Relaxed point defects in Th2AgCu3 (P6/mmm)

Each is one defect in a periodic cell, named by the atoms that it adds and removes. Nearby atoms may have rearranged, and its site needn't be the most stable one. Unless it was free, the lattice is the bulk crystal's, which may come from another functional.

One Cu vacancy (Ag8Cu23Th16), relaxed in r2SCAN:
47
Lattice="4.4941 -7.784 -3.4677 4.4941 7.784 -3.4677 0 0 13.8709" pbc="T T T"
Cu 6.813 -1.262 -5.203
Cu 6.775 1.249 -5.206
Th 4.494 -0.014 -3.456
Th 8.981 -0.002 -3.448
Th 6.709 3.917 -3.439
Ag 4.494 -2.676 -1.734
Cu 6.789 -1.279 -1.738
Cu 6.799 1.262 -1.75
Ag 4.494 2.587 -1.734
Cu 4.494 5.259 -1.734
Th 4.494 -0.014 -0.011
Th 2.28 3.917 -0.028
Th 6.734 3.9 0.001
Ag 4.49 -2.593 1.727
Cu 2.176 -1.262 1.735
Cu 6.799 -1.262 1.724
Cu 2.213 1.249 1.738
Cu 6.797 1.265 1.726
Ag 4.491 2.598 1.731
Cu 4.492 5.255 1.722
Cu 4.488 -5.249 1.761
Th 4.502 -0.001 3.474
Th 8.986 -0.002 3.472
Th 2.277 3.92 3.495
Cu 4.494 -5.255 5.202
Ag 4.494 -2.596 5.202
Cu 2.188 -1.259 5.188
Cu 6.8 -1.259 5.215
Cu 2.183 1.275 5.173
Cu 6.805 1.275 5.23
Ag 4.494 2.592 5.202
Cu 4.494 5.257 5.202
Th 2.243 -3.886 6.934
Th 0.002 -0.002 6.931
Th 4.486 -0.001 6.929
Th 2.251 3.898 6.937
Th 6.712 3.92 6.908
Cu 4.5 -5.249 8.642
Ag 4.498 -2.593 8.677
Cu 2.19 -1.262 8.679
Cu 2.191 1.265 8.677
Ag 4.497 2.598 8.672
Cu 4.496 5.255 8.681
Th 2.255 3.9 10.402
Cu 2.199 -1.279 12.141
Cu 2.19 1.262 12.153
Th 0.008 -0.002 13.851
